Relaxed structures from a DFT study of the reaction As2(g) → As2* (adsorption of a growth species) on clean Si(001)-2×1, with its top layer of Ge

They can include metastable forms and reference structures, such as a clean host or a free molecule. Learned potentials proposed many of the starting structures, and made any amorphous part.

A slab (Ge16H32Si96), relaxed in r2SCAN+rVV10 with the first 64 atoms held:
144
Lattice="15.3748 0 0 0 15.3748 0 0 0 25" pbc="T T F"
H 1.922 0.789 6
H 5.766 0.789 6
H 9.609 0.789 6
H 13.453 0.789 6
H 1.922 3.055 6
H 5.766 3.055 6
H 9.609 3.055 6
H 13.453 3.055 6
H 1.922 4.633 6
H 5.766 4.633 6
H 9.609 4.633 6
H 13.453 4.633 6
H 1.922 6.899 6
H 5.766 6.899 6
H 9.609 6.899 6
H 13.453 6.899 6
H 1.922 8.476 6
H 5.766 8.476 6
H 9.609 8.476 6
H 13.453 8.476 6
H 1.922 10.742 6
H 5.766 10.742 6
H 9.609 10.742 6
H 13.453 10.742 6
H 1.922 12.32 6
H 5.766 12.32 6
H 9.609 12.32 6
H 13.453 12.32 6
H 1.922 14.586 6
H 5.766 14.586 6
H 9.609 14.586 6
H 13.453 14.586 6
Si 1.922 1.922 6.968
Si 5.766 1.922 6.968
Si 9.609 1.922 6.968
Si 13.453 1.922 6.968
Si 1.922 5.766 6.968
Si 5.766 5.766 6.968
Si 9.609 5.766 6.968
Si 13.453 5.766 6.968
Si 1.922 9.609 6.968
Si 5.766 9.609 6.968
Si 9.609 9.609 6.968
Si 13.453 9.609 6.968
Si 1.922 13.453 6.968
Si 5.766 13.453 6.968
Si 9.609 13.453 6.968
Si 13.453 13.453 6.968
Si 0 1.922 8.327
Si 3.844 1.922 8.327
Si 7.687 1.922 8.327
Si 11.531 1.922 8.327
Si 0 5.766 8.327
Si 3.844 5.766 8.327
Si 7.687 5.766 8.327
Si 11.531 5.766 8.327
Si 0 9.609 8.327
Si 3.844 9.609 8.327
Si 7.687 9.609 8.327
Si 11.531 9.609 8.327
Si 0 13.453 8.327
Si 3.844 13.453 8.327
Si 7.687 13.453 8.327
Si 11.531 13.453 8.327
Si 3.896 0 9.684
Si 7.675 0 9.684
Si 11.584 0 9.684
Si 15.362 0 9.684
Si 3.856 3.844 9.684
Si 7.635 3.844 9.684
Si 11.543 3.844 9.684
Si 15.322 3.844 9.684
Si 3.896 7.687 9.684
Si 7.675 7.687 9.684
Si 11.584 7.687 9.684
Si 15.363 7.688 9.684
Si 3.856 11.531 9.684
Si 7.635 11.531 9.684
Si 11.544 11.531 9.683
Si 15.322 11.531 9.684
Si 1.946 0.001 10.963
Si 9.634 0 10.963
Si 1.897 3.844 10.963
Si 9.585 3.843 10.963
Si 1.946 7.689 10.963
Si 9.634 7.686 10.963
Si 1.897 11.532 10.963
Si 9.585 11.53 10.963
Si 5.791 0 11.119
Si 13.479 0 11.119
Si 5.74 3.844 11.119
Si 13.427 3.843 11.119
Si 5.792 7.687 11.119
Si 13.479 7.687 11.119
Si 5.74 11.531 11.119
Si 13.427 11.531 11.119
Si 1.922 1.923 12.3
Si 9.609 1.921 12.3
Si 1.922 5.767 12.299
Si 9.609 5.765 12.3
Si 1.922 9.611 12.3
Si 9.61 9.608 12.299
Si 1.922 13.454 12.299
Si 9.61 13.452 12.298
Si 5.766 1.922 12.514
Si 13.453 1.922 12.514
Si 5.766 5.765 12.514
Si 13.453 5.765 12.515
Si 5.766 9.609 12.514
Si 13.453 9.609 12.514
Si 5.766 13.453 12.515
Si 13.453 13.453 12.514
Si 3.771 1.792 13.792
Si 11.459 1.794 13.791
Si 0.073 2.05 13.791
Si 7.76 2.051 13.792
Si 0.073 5.634 13.791
Si 7.76 5.636 13.792
Si 3.77 5.894 13.791
Si 11.458 5.896 13.792
Si 3.771 9.48 13.792
Si 11.458 9.481 13.791
Si 0.073 9.737 13.791
Si 7.76 9.738 13.791
Si 0.073 13.322 13.792
Si 7.761 13.323 13.79
Si 3.77 13.582 13.791
Si 11.458 13.583 13.791
Ge 8.622 0 14.601
Ge 2.909 3.843 14.602
Ge 10.597 3.845 14.6
Ge 0.935 7.685 14.601
Ge 8.621 7.687 14.601
Ge 2.91 11.53 14.601
Ge 10.596 11.532 14.601
Ge 0.934 15.373 14.601
Ge 3.316 -0.001 15.403
Ge 11.005 0.001 15.403
Ge 0.526 3.842 15.403
Ge 8.215 3.844 15.403
Ge 3.318 7.687 15.403
Ge 11.005 7.688 15.403
Ge 0.527 11.529 15.403
Ge 8.214 11.531 15.403

A slab (Ge16H32Si96), relaxed in r2SCAN+rVV10 with the first 64 atoms held:
144
Lattice="15.3748 0 0 0 15.3748 0 0 0 25" pbc="T T F"
H 1.922 0.789 6
H 5.766 0.789 6
H 9.609 0.789 6
H 13.453 0.789 6
H 1.922 3.055 6
H 5.766 3.055 6
H 9.609 3.055 6
H 13.453 3.055 6
H 1.922 4.633 6
H 5.766 4.633 6
H 9.609 4.633 6
H 13.453 4.633 6
H 1.922 6.899 6
H 5.766 6.899 6
H 9.609 6.899 6
H 13.453 6.899 6
H 1.922 8.476 6
H 5.766 8.476 6
H 9.609 8.476 6
H 13.453 8.476 6
H 1.922 10.742 6
H 5.766 10.742 6
H 9.609 10.742 6
H 13.453 10.742 6
H 1.922 12.32 6
H 5.766 12.32 6
H 9.609 12.32 6
H 13.453 12.32 6
H 1.922 14.586 6
H 5.766 14.586 6
H 9.609 14.586 6
H 13.453 14.586 6
Si 1.922 1.922 6.968
Si 5.766 1.922 6.968
Si 9.609 1.922 6.968
Si 13.453 1.922 6.968
Si 1.922 5.766 6.968
Si 5.766 5.766 6.968
Si 9.609 5.766 6.968
Si 13.453 5.766 6.968
Si 1.922 9.609 6.968
Si 5.766 9.609 6.968
Si 9.609 9.609 6.968
Si 13.453 9.609 6.968
Si 1.922 13.453 6.968
Si 5.766 13.453 6.968
Si 9.609 13.453 6.968
Si 13.453 13.453 6.968
Si 0 1.922 8.327
Si 3.844 1.922 8.327
Si 7.687 1.922 8.327
Si 11.531 1.922 8.327
Si 0 5.766 8.327
Si 3.844 5.766 8.327
Si 7.687 5.766 8.327
Si 11.531 5.766 8.327
Si 0 9.609 8.327
Si 3.844 9.609 8.327
Si 7.687 9.609 8.327
Si 11.531 9.609 8.327
Si 0 13.453 8.327
Si 3.844 13.453 8.327
Si 7.687 13.453 8.327
Si 11.531 13.453 8.327
Si 3.856 0 9.684
Si 7.635 0 9.684
Si 11.543 0 9.684
Si 15.323 0 9.684
Si 3.896 3.844 9.684
Si 7.675 3.844 9.683
Si 11.584 3.844 9.684
Si 15.362 3.844 9.684
Si 3.856 7.687 9.684
Si 7.635 7.687 9.684
Si 11.543 7.687 9.684
Si 15.323 7.687 9.684
Si 3.896 11.531 9.684
Si 7.675 11.531 9.683
Si 11.584 11.531 9.684
Si 15.362 11.531 9.684
Si 1.897 0.001 10.963
Si 9.585 -0.001 10.963
Si 1.947 3.845 10.963
Si 9.634 3.844 10.962
Si 1.897 7.688 10.963
Si 9.585 7.687 10.963
Si 1.947 11.532 10.963
Si 9.634 11.531 10.962
Si 5.74 0 11.119
Si 13.427 0 11.119
Si 5.792 3.844 11.119
Si 13.479 3.843 11.119
Si 5.74 7.687 11.119
Si 13.427 7.687 11.119
Si 5.792 11.531 11.119
Si 13.479 11.531 11.119
Si 1.922 1.923 12.299
Si 9.609 1.922 12.297
Si 1.922 5.766 12.3
Si 9.61 5.765 12.301
Si 1.922 9.611 12.299
Si 9.609 9.609 12.298
Si 1.922 13.454 12.3
Si 9.609 13.452 12.3
Si 5.766 1.922 12.514
Si 13.453 1.921 12.514
Si 5.766 5.765 12.514
Si 13.453 5.765 12.514
Si 5.766 9.609 12.514
Si 13.453 9.609 12.515
Si 5.765 13.453 12.514
Si 13.453 13.453 12.514
Si 0.073 1.791 13.791
Si 7.761 1.794 13.79
Si 3.771 2.051 13.791
Si 11.457 2.05 13.79
Si 3.771 5.635 13.792
Si 11.459 5.635 13.793
Si 0.073 5.893 13.792
Si 7.76 5.896 13.793
Si 0.073 9.478 13.791
Si 7.761 9.48 13.79
Si 3.77 9.738 13.791
Si 11.457 9.737 13.791
Si 3.771 13.323 13.792
Si 11.458 13.322 13.792
Si 0.073 13.581 13.792
Si 7.76 13.583 13.792
Ge 2.91 -0.001 14.6
Ge 10.595 -0.001 14.6
Ge 0.934 3.842 14.602
Ge 8.622 3.845 14.602
Ge 2.91 7.686 14.6
Ge 10.597 7.686 14.601
Ge 0.934 11.529 14.602
Ge 8.622 11.532 14.602
Ge 0.528 -0.001 15.403
Ge 8.214 0.001 15.402
Ge 3.317 3.843 15.404
Ge 11.005 3.842 15.403
Ge 0.528 7.686 15.403
Ge 8.214 7.689 15.403
Ge 3.317 11.53 15.404
Ge 11.005 11.529 15.404

A slab (As2Ge16H32Si96), relaxed in r2SCAN+rVV10 with the first 64 atoms held:
146
Lattice="15.3748 0 0 0 15.3748 0 0 0 25" pbc="T T F"
H 1.922 0.789 6
H 5.766 0.789 6
H 9.609 0.789 6
H 13.453 0.789 6
H 1.922 3.055 6
H 5.766 3.055 6
H 9.609 3.055 6
H 13.453 3.055 6
H 1.922 4.633 6
H 5.766 4.633 6
H 9.609 4.633 6
H 13.453 4.633 6
H 1.922 6.899 6
H 5.766 6.899 6
H 9.609 6.899 6
H 13.453 6.899 6
H 1.922 8.476 6
H 5.766 8.476 6
H 9.609 8.476 6
H 13.453 8.476 6
H 1.922 10.742 6
H 5.766 10.742 6
H 9.609 10.742 6
H 13.453 10.742 6
H 1.922 12.32 6
H 5.766 12.32 6
H 9.609 12.32 6
H 13.453 12.32 6
H 1.922 14.586 6
H 5.766 14.586 6
H 9.609 14.586 6
H 13.453 14.586 6
Si 1.922 1.922 6.968
Si 5.766 1.922 6.968
Si 9.609 1.922 6.968
Si 13.453 1.922 6.968
Si 1.922 5.766 6.968
Si 5.766 5.766 6.968
Si 9.609 5.766 6.968
Si 13.453 5.766 6.968
Si 1.922 9.609 6.968
Si 5.766 9.609 6.968
Si 9.609 9.609 6.968
Si 13.453 9.609 6.968
Si 1.922 13.453 6.968
Si 5.766 13.453 6.968
Si 9.609 13.453 6.968
Si 13.453 13.453 6.968
Si 0 1.922 8.327
Si 3.844 1.922 8.327
Si 7.687 1.922 8.327
Si 11.531 1.922 8.327
Si 0 5.766 8.327
Si 3.844 5.766 8.327
Si 7.687 5.766 8.327
Si 11.531 5.766 8.327
Si 0 9.609 8.327
Si 3.844 9.609 8.327
Si 7.687 9.609 8.327
Si 11.531 9.609 8.327
Si 0 13.453 8.327
Si 3.844 13.453 8.327
Si 7.687 13.453 8.327
Si 11.531 13.453 8.327
Si 3.889 0 9.685
Si 7.673 0 9.683
Si 11.571 0.001 9.691
Si 15.35 0.002 9.691
Si 3.856 3.838 9.683
Si 7.644 3.835 9.68
Si 11.55 3.833 9.676
Si 15.329 3.837 9.681
Si 3.89 7.694 9.681
Si 7.668 7.698 9.675
Si 11.574 7.696 9.68
Si 15.362 7.693 9.683
Si 3.869 11.53 9.691
Si 7.648 11.53 9.692
Si 11.546 11.531 9.682
Si 15.33 11.531 9.685
Si 1.939 -0.001 10.965
Si 9.62 0.008 10.977
Si 1.9 3.842 10.966
Si 9.597 3.807 10.951
Si 1.944 7.69 10.967
Si 9.621 7.723 10.951
Si 1.906 11.532 10.966
Si 9.6 11.521 10.977
Si 13.462 0.006 11.136
Si 5.745 3.832 11.109
Si 13.435 3.821 11.111
Si 5.783 7.711 11.111
Si 13.473 7.699 11.109
Si 5.757 11.525 11.136
Si 13.429 11.535 11.117
Si 5.79 15.371 11.117
Si 9.609 5.765 12.196
Si 1.914 1.92 12.303
Si 9.629 1.915 12.343
Si 1.922 5.766 12.302
Si 1.93 9.611 12.304
Si 9.589 9.614 12.342
Si 1.923 13.453 12.303
Si 9.61 13.452 12.299
Si 5.748 1.915 12.521
Si 5.723 5.77 12.466
Si 13.495 5.761 12.466
Si 13.47 9.616 12.52
Si 13.45 13.449 12.524
Si 5.769 13.457 12.524
Si 13.427 1.92 12.555
Si 5.792 9.611 12.555
Si 7.765 5.781 13.617
Si 11.452 5.751 13.617
Si 3.757 1.789 13.799
Si 7.745 1.921 13.817
Si 0.067 2.052 13.8
Si 0.077 5.634 13.795
Si 3.766 5.897 13.795
Si 3.777 9.479 13.8
Si 11.473 9.611 13.816
Si 0.086 9.742 13.799
Si 0.075 13.323 13.797
Si 7.77 13.322 13.8
Si 3.77 13.583 13.797
Si 11.451 13.585 13.801
Si 11.427 1.791 13.864
Si 7.792 9.742 13.864
Ge 0.931 0.001 14.608
Ge 2.908 3.846 14.606
Ge 0.936 7.685 14.605
Ge 2.914 11.53 14.609
Ge 10.523 11.594 14.678
Ge 8.698 15.314 14.677
Ge 8.392 3.93 14.906
Ge 10.874 3.88 14.9
Ge 10.827 7.602 14.906
Ge 8.346 7.652 14.9
Ge 0.524 3.844 15.415
Ge 3.319 7.687 15.414
Ge 0.531 11.534 15.415
Ge 3.313 15.372 15.415
Ge 8.144 11.557 15.462
Ge 11.076 15.351 15.463
As 9.625 4.531 16.981
As 9.594 7 16.981

A slab (As2Ge16H32Si96), relaxed in r2SCAN+rVV10 with the first 64 atoms held:
146
Lattice="15.3748 0 0 0 15.3748 0 0 0 25" pbc="T T F"
H 1.922 0.789 6
H 5.766 0.789 6
H 9.609 0.789 6
H 13.453 0.789 6
H 1.922 3.055 6
H 5.766 3.055 6
H 9.609 3.055 6
H 13.453 3.055 6
H 1.922 4.633 6
H 5.766 4.633 6
H 9.609 4.633 6
H 13.453 4.633 6
H 1.922 6.899 6
H 5.766 6.899 6
H 9.609 6.899 6
H 13.453 6.899 6
H 1.922 8.476 6
H 5.766 8.476 6
H 9.609 8.476 6
H 13.453 8.476 6
H 1.922 10.742 6
H 5.766 10.742 6
H 9.609 10.742 6
H 13.453 10.742 6
H 1.922 12.32 6
H 5.766 12.32 6
H 9.609 12.32 6
H 13.453 12.32 6
H 1.922 14.586 6
H 5.766 14.586 6
H 9.609 14.586 6
H 13.453 14.586 6
Si 1.922 1.922 6.968
Si 5.766 1.922 6.968
Si 9.609 1.922 6.968
Si 13.453 1.922 6.968
Si 1.922 5.766 6.968
Si 5.766 5.766 6.968
Si 9.609 5.766 6.968
Si 13.453 5.766 6.968
Si 1.922 9.609 6.968
Si 5.766 9.609 6.968
Si 9.609 9.609 6.968
Si 13.453 9.609 6.968
Si 1.922 13.453 6.968
Si 5.766 13.453 6.968
Si 9.609 13.453 6.968
Si 13.453 13.453 6.968
Si 0 1.922 8.327
Si 3.844 1.922 8.327
Si 7.687 1.922 8.327
Si 11.531 1.922 8.327
Si 0 5.766 8.327
Si 3.844 5.766 8.327
Si 7.687 5.766 8.327
Si 11.531 5.766 8.327
Si 0 9.609 8.327
Si 3.844 9.609 8.327
Si 7.687 9.609 8.327
Si 11.531 9.609 8.327
Si 0 13.453 8.327
Si 3.844 13.453 8.327
Si 7.687 13.453 8.327
Si 11.531 13.453 8.327
Si 3.896 0.001 9.69
Si 7.688 0.009 9.707
Si 11.559 0.01 9.712
Si 15.347 0.002 9.695
Si 3.846 3.834 9.673
Si 7.626 3.828 9.664
Si 11.561 3.826 9.665
Si 15.336 3.833 9.671
Si 3.882 7.698 9.671
Si 7.657 7.705 9.664
Si 11.593 7.703 9.664
Si 15.372 7.697 9.673
Si 3.872 11.529 9.695
Si 7.659 11.521 9.713
Si 11.531 11.521 9.707
Si 15.323 11.53 9.69
Si 9.589 3.77 10.901
Si 9.629 7.76 10.9
Si 9.624 0.039 11.05
Si 1.899 3.841 10.964
Si 1.945 7.69 10.964
Si 1.904 11.534 10.964
Si 9.595 11.49 11.05
Si 1.94 15.372 10.964
Si 5.796 -0.001 11.133
Si 13.459 0.008 11.147
Si 5.728 3.819 11.09
Si 13.45 3.809 11.092
Si 5.769 7.722 11.092
Si 13.49 7.712 11.09
Si 5.76 11.523 11.147
Si 13.423 11.532 11.132
Si 9.609 5.765 12.022
Si 1.916 1.919 12.299
Si 1.921 5.766 12.298
Si 1.928 9.612 12.299
Si 1.922 13.453 12.304
Si 9.61 13.452 12.336
Si 9.623 1.987 12.434
Si 5.7 5.77 12.405
Si 13.518 5.761 12.405
Si 9.596 9.542 12.434
Si 5.754 1.925 12.533
Si 13.464 9.606 12.533
Si 5.773 13.454 12.536
Si 13.446 13.451 12.536
Si 13.429 1.928 12.562
Si 5.79 9.603 12.562
Si 7.781 5.782 13.429
Si 11.437 5.75 13.429
Si 3.756 1.79 13.795
Si 0.074 2.052 13.795
Si 0.069 5.636 13.783
Si 3.774 5.895 13.783
Si 3.771 9.479 13.795
Si 0.088 9.741 13.795
Si 0.076 13.323 13.8
Si 7.767 13.331 13.828
Si 3.768 13.582 13.8
Si 11.453 13.574 13.828
Si 11.464 1.896 13.937
Si 7.705 2.023 13.903
Si 11.513 9.509 13.902
Si 7.755 9.635 13.936
Ge 0.933 0.002 14.61
Ge 2.908 3.848 14.599
Ge 0.936 7.682 14.598
Ge 2.911 11.529 14.611
Ge 10.556 11.544 14.678
Ge 8.664 15.363 14.677
Ge 10.88 4.037 14.964
Ge 8.405 4.096 14.965
Ge 10.815 7.436 14.965
Ge 8.34 7.495 14.964
Ge 3.315 0 15.414
Ge 11.033 0.005 15.44
Ge 0.524 3.849 15.405
Ge 3.319 7.682 15.404
Ge 0.53 11.53 15.414
Ge 8.187 11.526 15.439
As 8.371 5.775 16.912
As 10.852 5.758 16.912

A slab (As2Ge16H32Si96), relaxed in r2SCAN+rVV10 with the first 64 atoms held:
146
Lattice="15.3748 0 0 0 15.3748 0 0 0 25" pbc="T T F"
H 1.922 0.789 6
H 5.766 0.789 6
H 9.609 0.789 6
H 13.453 0.789 6
H 1.922 3.055 6
H 5.766 3.055 6
H 9.609 3.055 6
H 13.453 3.055 6
H 1.922 4.633 6
H 5.766 4.633 6
H 9.609 4.633 6
H 13.453 4.633 6
H 1.922 6.899 6
H 5.766 6.899 6
H 9.609 6.899 6
H 13.453 6.899 6
H 1.922 8.476 6
H 5.766 8.476 6
H 9.609 8.476 6
H 13.453 8.476 6
H 1.922 10.742 6
H 5.766 10.742 6
H 9.609 10.742 6
H 13.453 10.742 6
H 1.922 12.32 6
H 5.766 12.32 6
H 9.609 12.32 6
H 13.453 12.32 6
H 1.922 14.586 6
H 5.766 14.586 6
H 9.609 14.586 6
H 13.453 14.586 6
Si 1.922 1.922 6.968
Si 5.766 1.922 6.968
Si 9.609 1.922 6.968
Si 13.453 1.922 6.968
Si 1.922 5.766 6.968
Si 5.766 5.766 6.968
Si 9.609 5.766 6.968
Si 13.453 5.766 6.968
Si 1.922 9.609 6.968
Si 5.766 9.609 6.968
Si 9.609 9.609 6.968
Si 13.453 9.609 6.968
Si 1.922 13.453 6.968
Si 5.766 13.453 6.968
Si 9.609 13.453 6.968
Si 13.453 13.453 6.968
Si 0 1.922 8.327
Si 3.844 1.922 8.327
Si 7.687 1.922 8.327
Si 11.531 1.922 8.327
Si 0 5.766 8.327
Si 3.844 5.766 8.327
Si 7.687 5.766 8.327
Si 11.531 5.766 8.327
Si 0 9.609 8.327
Si 3.844 9.609 8.327
Si 7.687 9.609 8.327
Si 11.531 9.609 8.327
Si 0 13.453 8.327
Si 3.844 13.453 8.327
Si 7.687 13.453 8.327
Si 11.531 13.453 8.327
Si -0.001 0 9.694
Si 3.893 0 9.692
Si 7.672 0.002 9.69
Si 11.588 0.001 9.688
Si 3.852 3.844 9.686
Si 7.64 3.838 9.676
Si 11.539 3.842 9.684
Si 15.314 3.838 9.677
Si 3.887 7.688 9.68
Si 7.676 7.691 9.678
Si 11.577 7.687 9.685
Si 15.342 7.696 9.669
Si 3.862 11.528 9.685
Si 7.644 11.532 9.682
Si 11.551 11.531 9.684
Si 15.334 11.528 9.691
Si 1.919 7.692 10.935
Si 1.953 0.016 10.992
Si 9.636 0.002 10.965
Si 1.881 3.817 10.955
Si 9.582 3.84 10.966
Si 9.628 7.683 10.967
Si 1.912 11.528 10.98
Si 9.594 11.532 10.963
Si 5.787 0.012 11.131
Si 13.487 0.005 11.125
Si 5.751 3.823 11.103
Si 13.422 3.834 11.116
Si 5.79 7.692 11.103
Si 13.473 7.685 11.12
Si 5.749 11.542 11.115
Si 13.435 11.537 11.122
Si 1.87 5.771 12.23
Si 1.964 1.933 12.342
Si 9.615 1.921 12.307
Si 9.597 5.761 12.306
Si 1.94 9.584 12.309
Si 9.62 9.609 12.297
Si 1.931 13.45 12.315
Si 9.617 13.453 12.3
Si 5.747 1.928 12.543
Si 13.476 1.925 12.529
Si 5.792 5.757 12.463
Si 13.438 5.757 12.507
Si 5.801 9.615 12.499
Si 13.452 9.611 12.513
Si 5.774 13.458 12.519
Si 13.464 13.457 12.522
Si 3.738 5.734 13.589
Si 11.469 1.796 13.796
Si 0.101 2.074 13.813
Si 7.758 2.054 13.792
Si 0.057 5.571 13.774
Si 7.746 5.63 13.801
Si 11.448 5.887 13.79
Si 11.461 9.481 13.796
Si 3.817 9.571 13.786
Si 7.779 9.742 13.794
Si 0.08 9.752 13.792
Si 0.085 13.345 13.806
Si 7.771 13.328 13.793
Si 3.788 13.616 13.81
Si 11.465 13.586 13.795
Si 3.764 1.889 13.855
Ge 0.965 0.024 14.613
Ge 8.627 0.008 14.604
Ge 10.59 3.838 14.615
Ge 0.794 7.649 14.584
Ge 8.613 7.68 14.605
Ge 10.602 11.536 14.604
Ge 2.901 11.591 14.641
Ge 3.158 3.926 15.001
Ge 3.265 7.573 15.003
Ge 3.34 0.038 15.407
Ge 11.01 0.004 15.407
Ge 8.197 3.84 15.415
Ge 0.586 3.854 15.437
Ge 11 7.682 15.404
Ge 0.516 11.54 15.419
Ge 8.219 11.536 15.41
As 4.319 4.628 17.064
As 4.25 6.872 17.154

A slab (As2Ge16H32Si96), relaxed in r2SCAN+rVV10 with the first 64 atoms held:
146
Lattice="15.3748 0 0 0 15.3748 0 0 0 25" pbc="T T F"
H 1.922 0.789 6
H 5.766 0.789 6
H 9.609 0.789 6
H 13.453 0.789 6
H 1.922 3.055 6
H 5.766 3.055 6
H 9.609 3.055 6
H 13.453 3.055 6
H 1.922 4.633 6
H 5.766 4.633 6
H 9.609 4.633 6
H 13.453 4.633 6
H 1.922 6.899 6
H 5.766 6.899 6
H 9.609 6.899 6
H 13.453 6.899 6
H 1.922 8.476 6
H 5.766 8.476 6
H 9.609 8.476 6
H 13.453 8.476 6
H 1.922 10.742 6
H 5.766 10.742 6
H 9.609 10.742 6
H 13.453 10.742 6
H 1.922 12.32 6
H 5.766 12.32 6
H 9.609 12.32 6
H 13.453 12.32 6
H 1.922 14.586 6
H 5.766 14.586 6
H 9.609 14.586 6
H 13.453 14.586 6
Si 1.922 1.922 6.968
Si 5.766 1.922 6.968
Si 9.609 1.922 6.968
Si 13.453 1.922 6.968
Si 1.922 5.766 6.968
Si 5.766 5.766 6.968
Si 9.609 5.766 6.968
Si 13.453 5.766 6.968
Si 1.922 9.609 6.968
Si 5.766 9.609 6.968
Si 9.609 9.609 6.968
Si 13.453 9.609 6.968
Si 1.922 13.453 6.968
Si 5.766 13.453 6.968
Si 9.609 13.453 6.968
Si 13.453 13.453 6.968
Si 0 1.922 8.327
Si 3.844 1.922 8.327
Si 7.687 1.922 8.327
Si 11.531 1.922 8.327
Si 0 5.766 8.327
Si 3.844 5.766 8.327
Si 7.687 5.766 8.327
Si 11.531 5.766 8.327
Si 0 9.609 8.327
Si 3.844 9.609 8.327
Si 7.687 9.609 8.327
Si 11.531 9.609 8.327
Si 0 13.453 8.327
Si 3.844 13.453 8.327
Si 7.687 13.453 8.327
Si 11.531 13.453 8.327
Si 7.638 -0.001 9.692
Si 11.532 0 9.694
Si 15.318 -0.001 9.688
Si 3.887 3.843 9.682
Si 7.669 3.847 9.685
Si 11.572 3.847 9.691
Si 15.355 3.843 9.684
Si 3.855 7.684 9.678
Si 7.645 7.686 9.68
Si 11.563 7.679 9.669
Si 15.329 7.687 9.685
Si 3.891 11.536 9.677
Si 7.679 11.531 9.686
Si 11.592 11.537 9.677
Si 15.366 11.533 9.684
Si 3.859 15.373 9.69
Si 9.612 7.683 10.935
Si 1.938 3.843 10.963
Si 9.62 3.848 10.98
Si 1.903 7.691 10.967
Si 1.949 11.534 10.965
Si 9.65 11.558 10.955
Si 1.895 15.373 10.965
Si 9.578 15.359 10.992
Si 5.782 3.833 11.115
Si 13.47 3.838 11.122
Si 5.741 7.683 11.103
Si 13.433 7.689 11.12
Si 13.484 11.54 11.116
Si 5.78 11.552 11.104
Si 5.744 15.363 11.131
Si 13.419 15.369 11.125
Si 9.66 9.605 12.23
Si 1.915 1.922 12.3
Si 9.6 1.925 12.315
Si 1.912 5.766 12.297
Si 9.591 5.792 12.31
Si 1.934 9.613 12.305
Si 9.567 13.442 12.343
Si 1.916 13.453 12.307
Si 5.757 1.917 12.519
Si 13.442 1.917 12.522
Si 5.73 5.76 12.5
Si 13.454 5.763 12.513
Si 5.739 9.617 12.464
Si 13.467 9.618 12.506
Si 5.784 13.447 12.543
Si 13.43 13.449 12.529
Si 7.794 9.641 13.589
Si 0.066 1.788 13.795
Si 7.743 1.759 13.81
Si 3.76 2.046 13.793
Si 11.445 2.027 13.805
Si 3.752 5.633 13.794
Si 11.452 5.62 13.792
Si 7.714 5.804 13.787
Si 0.07 5.893 13.797
Si 0.083 9.488 13.791
Si 3.785 9.745 13.801
Si 11.474 9.801 13.773
Si 3.772 13.321 13.792
Si 11.431 13.299 13.814
Si 0.062 13.578 13.795
Si 7.768 13.486 13.856
Ge 0.929 3.838 14.604
Ge 8.63 3.784 14.641
Ge 2.918 7.695 14.604
Ge 10.737 7.724 14.583
Ge 0.94 11.536 14.615
Ge 10.565 15.348 14.613
Ge 2.905 15.367 14.605
Ge 8.266 7.802 15.003
Ge 8.375 11.449 15.001
Ge 3.312 3.839 15.41
Ge 11.015 3.832 15.419
Ge 0.531 7.692 15.404
Ge 3.334 11.535 15.415
Ge 10.947 11.518 15.437
Ge 8.191 15.337 15.407
Ge 0.522 15.371 15.407
As 7.221 10.747 17.069
As 7.29 8.503 17.158
